Relaxed structures: amorphous SiO2/HfO2 with an oxide layer of 50% Pr and 50% Sr

Each slab has the added oxide between SiO2 below and HfO2 above. Learned potentials melted, quenched and relaxed it. DFT then relaxed only its middle, for up to 12 steps.

A slab (Hf24O106Pr4Si24Sr4), relaxed in r2SCAN:
162
Lattice="10.5 0 0 0 10.5 0 0 0 29" pbc="T T F"
O 6.974 1.133 5.038
O 4.211 0.313 5.219
O 9.504 0.503 5.228
O 8.792 3.213 5.228
O 1.548 0.157 5.262
Si 8.408 1.641 5.627
O 10.424 8.464 5.756
Si 5.689 0.572 5.889
Si 2.854 0.858 5.934
O 9.564 5.928 5.876
Si 0.152 10.073 5.922
O 3.076 2.492 6.009
Si 8.686 4.574 6.173
O 7.142 5.053 6.155
O 6.045 9.573 6.383
Si 9.586 7.378 6.653
O 4.683 4.481 6.772
O 8.088 7.968 6.752
O 5.433 1.809 6.925
Si 4.251 2.934 7.071
Si 5.97 5.375 7.219
O 8.391 1.663 7.261
O 5.741 6.997 7.298
Si 6.633 8.383 7.296
O 2.651 0.529 7.545
O 0.504 2.255 7.6
O 0.215 10.229 7.557
O 9.149 4.119 7.667
Si 9.465 2.589 8.063
Si 1.196 0.878 8.178
O 10.138 7.206 8.187
O 3.826 2.789 8.611
O 6.43 4.784 8.654
O 6.766 9.087 8.738
O 1.067 5.184 9.404
Si 0.232 6.596 9.536
O 9.306 2.185 9.617
O 1.141 1.041 9.794
Si 4.173 3.375 10.085
Si 6.372 5.131 10.2
O 6.947 6.628 10.31
O 1.185 7.653 10.318
Si 6.954 9.298 10.355
O 4.769 4.896 10.475
O 6.827 0.364 10.591
O 9.538 6.243 10.595
Si 10.475 1.811 10.695
O 5.243 2.394 10.682
O 8.461 8.684 10.698
O 2.766 3.51 10.839
Si 1.445 4.431 10.802
O 7.29 4.24 11.136
Si 8.291 7.099 11.106
O 0.357 3.341 11.247
Si 5.964 1.292 11.627
O 6.107 8.637 11.643
Si 1.693 7.279 11.83
O 1.641 5.595 11.918
O 10.174 1.062 12.044
O 3.155 7.705 12.204
O 4.856 0.594 12.478
O 7.111 2.029 12.51
Si 7.258 3.644 12.664
O 7.967 7.079 12.703
O 0.604 7.802 12.937
Si 6.619 7.968 13.108
Sr 3.944 5.37 13.187
O 8.603 4.008 13.426
Sr 9.266 9.88 13.388
O 6.064 4.279 13.55
Pr 4.036 9.42 13.7
Sr 0.108 2.859 13.776
O 5.426 7.209 13.821
O 7.098 9.183 14.064
O 2.52 3.779 14.492
Si 0.879 7.682 14.598
O 2.626 0.983 14.652
O 2.362 8.251 14.959
O 0.747 6.151 15.08
O 10.393 8.8 15.21
Si 2.977 2.448 15.351
O 8.419 0.774 15.525
Pr 7.506 4.702 15.488
O 5.002 9.588 15.811
O 9.649 3.914 15.876
O 4.44 2.473 16.047
Hf 6.888 10.071 16.043
O 1.684 2.584 16.424
Pr 1.705 10.111 16.363
Hf 0.921 4.675 16.471
O 7.506 6.555 16.751
Sr 4.966 7.461 17.315
O 6.574 0.884 17.584
Pr 8.754 2.052 17.555
O 2.553 5.786 17.553
O 6.717 3.622 17.7
O 7.22 8.926 17.709
O 10.382 6.07 17.823
O 0.223 0.764 17.867
O 3.232 0.826 17.937
O 2.918 8.684 17.914
O 10.412 8.618 18.037
Hf 4.989 2.164 18.067
O 0.17 3.543 18.141
Hf 8.672 7.421 18.136
O 3.33 3.367 18.293
Hf 1.492 7.314 18.477
Hf 1.686 2.127 18.58
O 5.1 5.804 19.16
O 8.394 5.938 19.449
O 8.569 0.602 19.461
Hf 6.757 4.621 19.507
Hf 3.33 4.863 19.546
Hf 3.401 9.958 19.542
Hf 6.8 10.052 19.487
O 5.098 0.724 19.617
Hf 10.213 4.779 19.629
Hf 10.321 10.048 19.558
O 1.55 5.955 19.934
O 8.565 8.592 19.942
O 5.11 8.714 19.872
O 1.617 0.631 19.953
O 5.198 3.343 19.973
O 8.594 3.467 19.954
O 1.57 3.445 20.12
O 1.579 8.62 20.058
O 3.335 4.549 21.657
O 6.846 4.547 21.659
O 10.343 4.549 21.66
O 3.338 9.796 21.651
O 6.847 9.796 21.653
O 10.341 9.797 21.652
O 6.843 2.019 21.849
O 6.839 7.267 21.848
O 3.337 2.02 21.851
O 10.339 2.02 21.854
O 3.341 7.269 21.852
O 10.338 7.268 21.852
Hf 1.588 3.136 22.143
Hf 5.09 3.133 22.136
Hf 8.591 3.137 22.141
Hf 1.588 8.383 22.134
Hf 5.091 8.383 22.136
Hf 8.59 8.385 22.134
Hf 3.338 0.544 23.238
Hf 6.841 0.548 23.238
Hf 10.339 0.545 23.239
Hf 3.338 5.797 23.243
Hf 6.839 5.799 23.242
Hf 10.339 5.798 23.245
O 1.591 4.501 23.619
O 5.086 4.502 23.607
O 8.594 4.503 23.618
O 1.592 9.748 23.608
O 5.091 9.751 23.607
O 8.593 9.751 23.609
O 1.588 1.691 23.669
O 5.09 1.692 23.661
O 8.589 1.694 23.668
O 1.588 6.944 23.666
O 5.091 6.945 23.669
O 8.585 6.946 23.666

A slab (Hf24O106Pr4Si24Sr4), relaxed in r2SCAN:
162
Lattice="10.5 0 0 0 10.5 0 0 0 29" pbc="T T F"
O 3.003 5.303 5.115
O 2.218 7.992 5.149
O 0.328 6.162 5.348
O 0.389 10.054 5.385
O 3.007 0.001 5.678
O 3.948 2.685 5.669
Si 1.937 6.441 5.653
O 8.006 0.011 5.806
O 5.602 4.932 5.895
O 9.13 8.247 5.874
Si 1.809 9.397 5.91
Si 4.059 4.326 5.961
O 8.254 5.712 6.113
Si 9.542 6.713 6.226
Si 9.46 9.825 6.169
Si 3.913 1.186 6.388
O 5.473 0.71 6.543
Si 6.841 5.403 6.893
Si 6.946 0.243 7.05
O 2.064 6.485 7.278
O 3.537 4.511 7.442
O 1.465 8.93 7.473
O 6.519 6.773 7.716
O 9.767 10.467 7.659
O 3.166 1.264 7.833
O 10.076 6.903 7.753
O 7.048 4.171 7.948
O 6.835 9.361 7.92
O 7.665 1.368 8.001
Si 1.074 7.456 8.114
Si 9.141 1.09 8.675
Si 6.793 7.977 8.775
O 10.055 2.446 8.911
Si 3.406 4.013 8.925
O 2.064 3.125 9.026
Si 2.847 0.602 9.318
O 4.824 3.345 9.293
Si 6.387 3.763 9.377
O 3.896 9.865 9.371
O 1.337 0.248 9.62
O 1.371 7.303 9.698
O 8.099 7.734 9.711
Si 0.677 3.145 9.835
O 3.08 5.298 9.853
O 5.621 8.111 9.884
O 0.459 4.76 10.141
O 8.756 0.607 10.227
O 7.152 2.616 10.188
O 6.484 5.073 10.313
Si 1.651 5.855 10.388
Si 4.971 9.472 10.514
O 6.135 0.156 10.59
O 3.335 1.511 10.65
Si 7.324 1.175 10.905
O 0.906 2.473 11.313
Si 8.363 7.567 11.317
Sr 0.239 9.736 11.375
O 9.894 7.179 11.52
Si 2.417 2.045 11.87
Si 6.311 5.348 11.886
O 2.029 5.931 11.992
O 8.138 9.051 12.032
O 4.356 9.267 11.96
O 4.747 5.639 12.2
O 7.325 6.582 12.152
O 3.111 3.47 12.356
O 7.39 1.543 12.501
Si 3.311 5.061 12.628
O 6.763 4.12 12.849
O 2.27 0.975 13.067
Sr 10.483 5.9 13.42
O 9.627 0.06 13.597
Si 6.817 2.652 13.601
Si 8.542 9.347 13.618
O 9.418 8.041 14.046
Pr 4.619 10.273 13.958
O 5.347 2.118 14.062
O 3.105 5.228 14.208
O 7.168 9.478 14.53
O 7.693 2.878 14.946
O 4.372 8.024 14.857
Pr 0.855 0.718 15.138
O 1.297 2.966 15.26
O 1.294 7.439 15.298
Pr 3.641 3.076 15.55
O 3.227 0.591 15.721
Hf 3.082 6.688 15.69
O 10.04 5.351 15.88
O 7.912 7.09 15.906
Hf 9.909 7.817 16.016
Hf 6.096 7.993 15.958
O 5.221 5.899 16.191
Pr 7.719 4.844 16.404
O 9.931 9.777 16.388
Sr 7.621 0.714 16.605
O 5.483 9.841 16.56
O 2.581 4.901 16.733
Hf 0.726 4.072 16.803
O 9.96 2.419 17.42
O 5.584 1.913 17.598
Hf 4.026 0.411 17.69
O 2.814 2.219 17.674
O 3.3 7.264 17.661
O 6.185 7.489 17.924
O 9.918 7.63 17.991
O 6.448 4.59 18.31
Hf 4.845 5.909 18.268
O 2.245 9.894 18.364
O 9.089 4.781 18.537
O 7.762 9.945 18.785
O 1.002 4.263 18.948
Sr 10.223 9.928 18.983
O 4.647 9.576 19.189
Hf 5.943 2.932 19.304
Hf 9.745 3.003 19.321
O 4.184 4.302 19.31
Hf 2.611 3.052 19.444
Hf 9.759 6.419 19.427
Hf 2.912 8.322 19.354
Hf 6.489 8.707 19.459
O 7.897 2.256 19.781
O 0.865 1.844 19.945
O 4.321 1.81 19.94
O 4.531 7.079 19.946
O 1.11 7.244 19.941
O 7.999 7.173 19.977
O 2.72 3.194 21.578
O 6.217 3.195 21.575
O 9.718 3.196 21.576
O 2.721 8.442 21.562
O 6.224 8.445 21.561
O 9.727 8.442 21.559
O 2.722 0.667 21.766
O 6.221 0.669 21.77
O 9.723 0.669 21.764
O 2.724 5.912 21.762
O 6.222 5.916 21.754
O 9.722 5.915 21.759
Hf 0.974 7.03 22.042
Hf 4.472 7.031 22.041
Hf 7.973 7.033 22.04
Hf 0.972 1.783 22.058
Hf 4.471 1.784 22.062
Hf 7.973 1.784 22.059
Hf 2.722 9.691 23.15
Hf 9.724 9.691 23.147
Hf 2.723 4.447 23.16
Hf 9.72 4.448 23.158
Hf 6.221 4.451 23.155
Hf 6.223 9.693 23.151
O 0.968 3.149 23.532
O 4.473 3.152 23.535
O 7.97 3.154 23.531
O 0.972 8.394 23.518
O 4.476 8.399 23.513
O 7.975 8.4 23.513
O 0.972 0.336 23.579
O 4.469 0.34 23.585
O 7.975 0.34 23.58
O 0.972 5.592 23.576
O 4.473 5.597 23.576
O 7.969 5.598 23.574

A slab (Hf24O106Pr4Si24Sr4), relaxed in r2SCAN:
162
Lattice="10.5 0 0 0 10.5 0 0 0 29" pbc="T T F"
O 0.218 3.483 5.15
O 7.656 1.917 5.223
O 2.867 2.865 5.188
O 5.545 3.432 5.154
O 0.972 0.906 5.286
O 0.403 8.743 5.343
O 8.999 10.304 5.343
O 10.279 6.094 5.46
O 8.203 4.44 5.559
Si 1.363 2.436 5.677
Si 7.058 3.302 5.771
Si 9.795 4.607 5.91
O 2.228 7.192 5.873
Si 0.024 10.211 5.864
Si 4.264 2.882 6.034
Si 7.805 0.562 6.088
Si 0.621 7.326 6.083
O 6.435 10.212 6.084
O 4.045 9.175 6.333
O 4.459 1.349 6.563
Si 3.308 7.849 6.882
Si 5.028 10.358 6.866
O 4.31 6.599 7.172
O 1.403 2.57 7.298
O 6.815 3.069 7.342
O 4.238 3.925 7.291
O 10.083 4.404 7.522
O 0.079 10.281 7.502
O 8.265 0.832 7.633
O 2.075 5.135 7.703
O 0.199 7.421 7.668
Si 3.682 5.298 7.925
Si 1.043 3.939 8.098
O 2.537 8.238 8.27
O 5.268 10.115 8.445
Si 9.358 0.05 8.554
Si 6.818 3.258 8.97
O 6.428 4.831 8.986
Si 1.094 7.898 8.976
O 8.589 9.153 9.047
O 6.37 7.501 9.342
O 5.885 1.974 9.41
O 4.149 5.677 9.496
Si 5.609 0.437 9.748
O 1.105 3.752 9.66
O 9.874 0.909 9.798
Si 5.757 6.038 9.801
O 0.81 9.288 9.851
Si 7.419 8.585 10.005
O 0.897 6.794 10.096
O 7.835 3.194 10.272
O 6.629 9.936 10.54
Si 0.557 0.179 10.672
O 1.866 1.168 10.691
O 4.365 0.443 10.785
O 3.724 3.136 10.865
Si 3.288 1.575 11.221
Pr 1.93 5.146 11.268
O 6.156 5.911 11.366
O 7.995 7.853 11.363
Si 7.584 2.839 11.869
O 2.815 7.155 12.082
O 0.156 10.386 12.165
O 7.688 1.319 12.311
Si 6.989 6.94 12.349
Si 4.422 3.338 12.389
O 6.035 3.309 12.356
Sr 0.364 7.95 12.386
O 3.758 1.822 12.806
O 8.671 3.648 12.792
O 0.133 5.44 13.002
O 5.868 7.912 12.976
Pr 5.794 10.454 13.099
O 3.765 4.527 13.16
O 7.973 6.098 13.349
Si 9.21 4.966 13.635
Hf 3.768 7.699 13.675
Sr 9.721 1.186 13.937
O 3.842 9.623 13.991
O 9.887 9.112 14.462
O 1.843 7.631 14.589
O 7.255 9.846 14.706
O 5.607 1.49 14.927
O 1.323 0.649 15.15
O 9.432 4.602 15.19
O 4.421 6.578 15.209
Sr 5.654 4.391 15.261
Sr 1.642 5.266 15.387
Si 8.568 9.195 15.387
Hf 1.297 9.254 15.635
Pr 3.449 1.159 15.969
O 3.416 3.656 16.085
O 8.378 7.862 16.232
O 8.83 0.142 16.253
O 7.828 2.788 16.348
Hf 6.833 0.985 16.384
O 2.935 9.376 16.721
Pr 4.356 7.608 17.217
O 0.163 9.008 17.302
O 5.936 9.678 17.314
O 5.403 2.172 17.547
Hf 9.097 3.886 17.464
O 0.135 5.562 17.454
O 5.418 5.23 17.579
O 10.227 2.181 17.74
O 2.814 5.881 17.943
Hf 9.492 7.335 17.889
Hf 3.796 3.883 18.032
O 8.129 5.87 18.048
O 2.703 1.973 18.064
Hf 9.6 0.085 18.183
O 7.702 0.801 18.577
O 8.522 8.905 18.855
O 7.726 3.65 18.993
Hf 6.563 5.456 19.17
Hf 1.252 5.575 19.239
Hf 6.586 9.381 19.174
Hf 6.369 2.159 19.304
Hf 1.183 2.306 19.263
O 5.761 7.463 19.373
O 2.466 3.942 19.562
O 10.449 3.988 19.625
O 0.196 0.544 19.745
O 5.228 3.88 19.745
O 0.047 7.17 19.653
O 5.405 0.402 19.813
O 1.287 2.172 21.392
O 6.536 2.171 21.39
O 1.288 5.673 21.393
O 6.538 5.673 21.392
O 1.288 9.171 21.391
O 6.538 9.171 21.392
O 4.009 2.17 21.586
O 9.26 2.169 21.585
O 4.009 5.668 21.587
O 9.26 5.669 21.587
O 4.01 9.167 21.587
O 9.259 9.169 21.587
Hf 5.123 0.419 21.874
Hf 10.373 0.419 21.874
Hf 5.123 3.918 21.875
Hf 10.375 3.918 21.875
Hf 5.124 7.418 21.876
Hf 10.374 7.42 21.875
Hf 2.537 2.167 22.975
Hf 7.787 2.167 22.975
Hf 2.537 5.667 22.978
Hf 7.788 5.667 22.977
Hf 2.538 9.166 22.977
Hf 7.787 9.167 22.975
O 1.242 0.421 23.349
O 6.491 0.422 23.348
O 1.241 3.921 23.349
O 6.492 3.921 23.347
O 3.683 0.417 23.398
O 8.933 0.417 23.398
O 3.683 3.917 23.401
O 8.933 3.917 23.4
O 1.241 7.423 23.351
O 3.682 7.415 23.4
O 6.491 7.421 23.351
O 8.932 7.417 23.399

A slab (Hf24O106Pr4Si24Sr4), relaxed in r2SCAN:
162
Lattice="10.5 0 0 0 10.5 0 0 0 29" pbc="T T F"
O 1.528 5.65 5.21
O 10.086 7.745 5.309
O 2.357 2.89 5.411
O 7.409 8.107 5.398
O 4.692 8.739 5.351
O 2.846 0.21 5.459
O 0.362 1.265 5.485
O 3.949 4.829 5.835
O 2.122 8.178 5.83
Si 0.961 7.053 5.891
O 8.904 10.155 5.879
Si 1.901 1.433 5.973
Si 2.369 4.428 5.965
Si 8.849 8.543 6.03
O 8.444 2.309 6.111
O 6.804 4.389 6.123
Si 3.306 9.261 6.057
Si 5.981 8.136 6.161
Si 9.491 1.085 6.331
Si 5.364 5.053 6.605
O 5.612 6.641 6.644
Si 8.04 3.655 6.934
O 9.398 4.539 7.186
O 1.598 4.3 7.42
O 0.579 6.617 7.409
O 6.166 9.104 7.469
O 1.927 1.31 7.606
O 8.875 8.168 7.605
O 3.611 9.394 7.657
O 9.86 1.13 7.918
Si 0.256 5.11 7.924
O 5.057 4.369 8.036
O 7.438 3.297 8.411
Si 4.966 9.235 8.548
Si 0.757 1.27 8.722
Si 6.078 3.813 9.136
Si 8.856 8.161 9.202
O 8.109 6.752 9.407
O 5.027 0.034 9.482
O 0.118 5.137 9.537
O 4.862 7.942 9.541
O 1.081 10.415 9.581
O 0.837 2.511 9.706
O 5.234 2.623 9.777
O 10.374 8.124 9.759
O 8.104 9.366 10.013
O 6.404 4.891 10.272
Si 1.056 9.003 10.379
Si 5.443 1.21 10.463
O 2.501 8.332 10.455
Si 7.481 6.037 10.7
O 6.976 1.079 10.875
Si 3.982 7.773 10.917
Si 1.248 2.754 11.237
Si 10.307 5.242 11.157
Si 8.046 10.437 11.245
O 9.452 0.766 11.33
O 2.759 3.254 11.408
O 8.674 5.13 11.373
O 3.77 6.228 11.432
O 6.866 7.024 11.728
O 4.513 1.299 11.803
O 0.208 3.785 11.859
O 0.474 6.38 12
O 0.736 9.384 11.974
O 1.286 1.373 12.101
O 4.52 8.672 12.136
Si 0.075 0.321 12.387
Si 3.818 2.645 12.483
O 4.756 3.977 12.638
O 7.842 9.94 12.749
Si 4.058 5.497 12.851
Sr 3.004 10.086 13.155
Sr 7.121 4.316 13.376
Pr 6.51 8.246 13.622
O 5.235 6.259 13.661
O 3.278 2.015 13.847
O 10.371 0.363 13.969
O 2.981 5.399 14.053
O 8.293 6.96 14.345
O 6.658 2.19 14.439
Sr 0.653 6.445 14.353
Pr 8.229 0.795 15.052
O 6.295 10.022 15.536
Pr 1.268 1.542 15.609
O 6.331 4.93 15.571
Hf 4.562 6.066 15.639
O 2.858 10.316 15.58
Pr 4.866 1.526 15.749
O 9.687 5.199 15.786
O 3.194 7.54 15.89
Hf 7.852 6.128 16.05
O 6.01 7.453 16.093
O 9.633 2.438 16.191
O 2.891 2.931 16.366
Hf 2.666 8.934 17.182
Hf 6.488 9.058 17.38
O 8.248 10.208 17.355
Hf 9.901 4.072 17.458
O 8.299 7.628 17.486
O 0.839 7.84 17.471
O 0.978 10.427 17.501
O 4.35 5.277 17.551
O 1.268 4.975 17.697
O 4.543 9.777 17.673
O 8.095 4.885 17.819
O 5.441 1.975 17.961
Hf 2.95 3.885 18.069
Hf 9.823 9.053 18.131
O 0.009 2.512 18.674
O 2.994 7.539 18.832
O 6.204 7.6 18.894
Sr 7.961 1.635 19.025
O 2.891 2.201 19.131
Hf 4.559 0.712 19.206
Hf 1.11 6.499 19.158
Hf 1.154 1.037 19.287
Hf 8.06 6.328 19.26
Hf 4.663 6.399 19.285
O 9.839 7.641 19.545
O 9.894 5.144 19.581
O 6.321 10.36 19.642
O 2.771 10.22 19.684
O 9.947 10.367 19.677
O 2.857 5.134 19.757
O 6.344 5.199 19.782
O 1.102 6.286 21.349
O 4.601 6.286 21.347
O 8.1 6.288 21.349
O 1.099 1.037 21.35
O 4.6 1.036 21.352
O 8.102 1.039 21.351
O 1.105 3.76 21.546
O 4.603 3.759 21.547
O 8.103 3.761 21.545
O 1.107 9.011 21.547
O 4.603 9.009 21.547
O 8.103 9.011 21.546
Hf 2.853 4.874 21.834
Hf 6.353 4.875 21.833
Hf 9.854 4.875 21.832
Hf 2.856 10.125 21.837
Hf 6.353 10.125 21.836
Hf 9.855 10.124 21.834
Hf 1.103 2.288 22.935
Hf 4.603 2.289 22.936
Hf 8.104 2.289 22.935
Hf 1.104 7.538 22.934
Hf 4.603 7.537 22.934
Hf 8.102 7.539 22.934
O 2.851 0.997 23.306
O 6.353 0.996 23.306
O 9.853 0.993 23.307
O 2.855 6.246 23.303
O 6.351 6.245 23.304
O 9.852 6.243 23.304
O 2.853 3.438 23.364
O 6.354 3.437 23.361
O 9.853 3.434 23.357
O 2.854 8.687 23.366
O 6.353 8.686 23.362
O 9.854 8.683 23.357

A slab (Hf24O106Pr4Si24Sr4), relaxed in r2SCAN:
162
Lattice="10.5 0 0 0 10.5 0 0 0 29" pbc="T T F"
O 2.196 9.582 5.115
O 3.457 1.497 5.254
O 4.907 9.695 5.273
O 2.229 6.995 5.4
O 3.56 4.339 5.497
O 10.252 8.343 5.63
Si 3.481 10.419 5.685
Si 1.383 8.343 5.833
O 7.583 8.795 5.885
Si 3.714 2.834 6.184
Si 2.72 5.62 6.163
Si 6.082 9.27 6.35
O 10.402 2.577 6.395
O 9.355 0.16 6.47
O 1.267 4.969 6.484
Si 9.071 9.065 6.541
O 5.261 2.635 6.704
O 6.335 0.138 7.165
Si 0.986 3.529 7.158
O 5.471 8.047 7.213
Si 9.438 1.567 7.251
O 2.467 2.821 7.281
O 3.37 10.364 7.325
O 7.912 2.169 7.403
O 3.667 6.087 7.41
O 1.453 8.596 7.439
Si 6.341 1.71 7.52
O 9.073 8.654 8.129
Si 4.519 7.212 8.222
Si 2.511 9.425 8.343
O 0.241 3.894 8.532
O 10.253 1.353 8.645
O 9.43 6.233 8.87
O 3.45 8.221 8.933
O 6.015 1.782 9.11
O 5.114 6.149 9.311
Si 8.723 7.634 9.313
O 1.734 10.353 9.366
O 7.121 7.533 9.506
Si 10.359 5.092 9.584
Si 0.587 0.851 9.938
O 1.267 5.81 10.047
Sr 3.414 4.207 10.053
Si 6.333 6.411 10.395
O 7.63 0.044 10.499
Si 6.835 1.472 10.517
O 7.438 5.306 10.63
O 9.22 8.319 10.679
O 1.381 2.021 10.765
O 7.888 2.66 10.782
O 9.744 4.377 10.864
O 10.164 0.173 11.064
O 1.756 8.262 11.196
Si 8.832 9.772 11.317
O 5.31 4.104 11.392
Si 8.223 4.125 11.448
Si 1.533 6.665 11.461
O 5.716 1.446 11.672
O 3.093 6.075 11.734
O 5.618 7.002 11.707
O 2.768 0.129 11.926
O 3.415 2.689 12.077
Si 2.191 1.627 12.187
Si 5.067 2.822 12.303
Si 2.256 9.187 12.447
O 0.521 6.42 12.604
Si 4.273 6.829 12.592
O 3.647 8.347 12.915
O 8.502 9.573 12.861
O 8.164 4.194 13.021
O 1.495 1.822 13.598
O 1.289 9.333 13.688
O 5.412 2.878 13.851
O 4.52 6.297 14.078
O 6.236 8.844 14.07
Si 7.813 9.103 14.291
Sr 10.132 3.336 14.458
Sr 6.604 4.889 14.932
Pr 0.508 7.17 14.873
O 1.08 5.1 15.005
O 8.607 7.849 15.001
Hf 4.431 8.462 15.025
Sr 3.067 3.967 15.143
O 4.232 10.445 15.257
O 8.027 10.314 15.37
Pr 6.194 1.331 15.598
Pr 1.96 0.299 15.671
O 8.138 3.186 15.897
O 2.42 8.342 15.87
O 1.159 2.445 16.292
O 5.106 3.269 16.294
O 5.461 7.73 16.508
Pr 8.541 8.762 17.3
O 10.469 7.276 17.459
O 0.173 9.966 17.595
Hf 8.364 3.442 17.815
O 10.176 4.544 17.82
O 6.682 4.743 17.84
O 6.392 9.852 17.823
O 3.231 1.955 17.859
O 3.045 4.444 17.907
O 3.178 9.79 17.933
O 6.835 2.052 18.129
Hf 1.318 3.143 18.132
O 3.211 7.194 18.086
Hf 1.551 8.357 18.133
Hf 4.842 3.248 18.234
Hf 4.801 8.495 18.232
O 9.697 2.061 18.456
O 8.332 7.028 19.05
Hf 10.125 5.922 19.275
Hf 6.543 0.523 19.432
Hf 10.327 0.458 19.399
Hf 3.191 0.664 19.435
Hf 3.076 5.762 19.457
Hf 6.776 5.827 19.497
O 5.249 7.093 19.535
O 1.439 1.729 19.612
O 4.91 1.775 19.716
O 1.313 7.001 19.658
O 8.449 10.11 19.714
O 1.386 4.507 19.887
O 8.443 4.505 19.888
O 4.88 4.554 19.886
O 1.454 9.664 19.877
O 4.905 9.768 19.93
O 3.172 0.419 21.547
O 6.675 0.42 21.55
O 10.176 0.42 21.548
O 3.175 5.671 21.567
O 6.678 5.673 21.566
O 10.176 5.672 21.566
O 6.677 8.394 21.749
O 10.176 8.394 21.749
O 3.18 3.146 21.756
O 6.679 3.148 21.758
O 10.177 3.149 21.757
O 3.177 8.394 21.75
Hf 1.427 9.511 22.032
Hf 4.927 9.511 22.032
Hf 8.427 9.51 22.032
Hf 1.429 4.263 22.052
Hf 4.928 4.263 22.053
Hf 8.428 4.264 22.052
Hf 3.178 1.672 23.135
Hf 6.679 1.674 23.137
Hf 10.178 1.674 23.135
Hf 3.176 6.931 23.146
Hf 6.676 6.93 23.147
Hf 10.177 6.93 23.145
O 1.428 0.385 23.501
O 4.926 0.385 23.499
O 8.43 0.383 23.5
O 1.425 5.638 23.521
O 4.927 5.639 23.521
O 8.425 5.638 23.521
O 1.428 2.824 23.572
O 4.93 2.823 23.575
O 8.428 2.823 23.574
O 1.426 8.08 23.566
O 4.927 8.081 23.568
O 8.426 8.08 23.567

A slab (Hf24O106Pr4Si24Sr4), relaxed in r2SCAN:
162
Lattice="10.5 0 0 0 10.5 0 0 0 29" pbc="T T F"
O 2.8 1.732 5.077
O 3.78 4.45 5.17
O 2.109 9.531 5.31
O 5.702 6.305 5.425
O 2.849 6.98 5.502
Si 4.111 5.93 5.821
Si 3.501 2.99 5.859
O 8.087 7.658 5.896
Si 2.239 0.499 6.008
O 0.204 7.961 6.208
Si 1.842 8.138 6.151
O 4.866 2.257 6.35
O 8.111 5.045 6.298
Si 7.133 6.383 6.298
O 0.777 1.049 6.435
O 9.102 10.183 6.413
O 8.94 2.442 6.722
Si 9.228 8.556 6.665
Si 9.775 1.052 7.022
O 2.535 3.349 7.124
O 3.264 0.193 7.289
Si 8.142 3.76 7.323
O 4.159 5.885 7.445
O 6.579 3.515 7.601
O 2.259 8.384 7.72
Si 5.511 2.351 7.824
O 6.653 6.576 7.84
O 4.837 8.443 7.854
Si 3.508 9.333 8.183
Si 5.133 6.892 8.288
O 8.918 8.432 8.256
O 6.283 1.079 8.47
O 9.939 0.973 8.642
Si 2.794 3.078 8.693
O 8.663 4.085 8.834
O 4.367 2.756 8.893
O 1.873 1.822 9.084
Si 8.42 8.776 9.74
Si 0.498 1.385 9.763
O 2.422 4.237 9.755
O 3.189 9.547 9.775
O 4.985 6.59 9.858
Si 6.951 0.983 10.007
O 8.094 10.351 9.965
O 7.043 8.09 10.201
Si 8.89 3.431 10.278
O 7.61 2.436 10.397
O 10.245 2.557 10.591
O 9.666 8.243 10.596
O 0.856 0.131 10.694
Si 5.953 7.21 11.04
Si 2.198 9.796 11.05
O 5.933 0.666 11.224
O 9.048 4.632 11.338
Si 2.522 4.15 11.393
O 2.56 2.587 11.835
O 1.506 8.435 11.757
O 1.205 4.952 11.941
O 3.774 4.93 12.005
O 6.785 6.251 12.026
O 5.059 8.088 12.048
Si 10.32 8.268 12.071
O 3.028 0.032 12.197
Si 10.161 5.13 12.453
O 10.074 6.751 12.679
Sr 5.966 4.139 12.813
Si 6.07 0.919 12.872
Si 3.037 1.487 12.972
Pr 3.229 7.003 12.956
O 9.576 9.298 13.005
O 7.225 2.014 13.137
O 4.654 1.743 13.284
Pr 7.345 8.128 13.574
O 9.856 4.298 13.771
O 6.253 10.132 13.794
Pr 9.472 1.893 14.036
O 2.104 1.513 14.235
O 5.131 4.625 14.98
O 2.568 7.14 14.971
O 5.902 7.394 15.26
O 8.868 0.138 15.448
O 8.612 8.063 15.614
O 7.992 2.779 15.824
O 0.668 9.201 16.048
O 10.404 2.265 16.126
Sr 5.649 2.543 16.059
Si 9.568 9.276 16.081
Sr 9.669 4.676 16.191
Hf 5.298 5.893 16.471
Sr 1.827 0.895 16.597
Hf 2.023 7.71 16.762
Pr 6.665 9.017 16.86
Hf 8.792 1.484 17.159
O 0.358 6.548 17.165
O 3.578 6.376 17.386
O 3.207 9.257 17.366
O 6.726 0.862 17.514
O 6.181 4.382 17.554
O 9.11 9.708 17.623
O 6.459 6.951 17.958
O 3.158 1.093 18.551
O 10.253 1.248 18.626
O 10.092 4.363 18.615
O 3.258 4.138 18.773
O 1.818 7.657 18.965
O 8.002 2.564 19.145
Hf 0.004 6.34 19.109
O 6.632 9.269 19.108
Hf 3.255 6.063 19.401
Hf 3.192 9.557 19.388
Hf 6.561 0.817 19.542
Hf 6.66 4.142 19.465
O 9.342 7.875 19.515
Hf 9.982 9.739 19.584
O 5.428 2.555 19.808
O 4.418 7.856 19.755
Hf 3.307 2.548 19.851
Hf 10.123 2.873 19.87
Hf 6.4 7.465 19.868
O 8.032 5.519 20.145
O 1.378 10.129 20.146
O 5.156 5.505 20.174
O 4.77 0.1 20.258
O 8.404 0.225 20.275
O 1.447 5.524 20.256
O 1.406 2.497 20.387
O 3.125 3.956 21.825
O 6.625 3.955 21.827
O 10.124 3.957 21.829
O 3.126 9.205 21.826
O 6.624 9.206 21.827
O 10.124 9.207 21.825
O 3.125 1.232 22.022
O 6.626 1.233 22.023
O 10.125 1.234 22.023
O 3.125 6.483 22.024
O 6.626 6.482 22.023
O 10.126 6.485 22.02
Hf 1.374 0.121 22.308
Hf 4.875 0.12 22.31
Hf 8.374 0.121 22.31
Hf 1.375 5.371 22.311
Hf 4.875 5.371 22.311
Hf 8.376 5.37 22.311
Hf 3.125 2.706 23.409
Hf 6.625 2.708 23.411
Hf 10.126 2.706 23.411
Hf 3.126 7.956 23.41
Hf 6.627 7.955 23.41
Hf 10.126 7.955 23.409
O 1.374 1.56 23.834
O 4.875 1.56 23.835
O 8.376 1.562 23.836
O 1.378 4.001 23.783
O 4.871 4.001 23.784
O 8.372 4.002 23.785
O 1.374 6.81 23.835
O 4.876 6.81 23.835
O 8.378 6.81 23.836
O 1.373 9.251 23.781
O 4.875 9.25 23.784
O 8.374 9.251 23.783
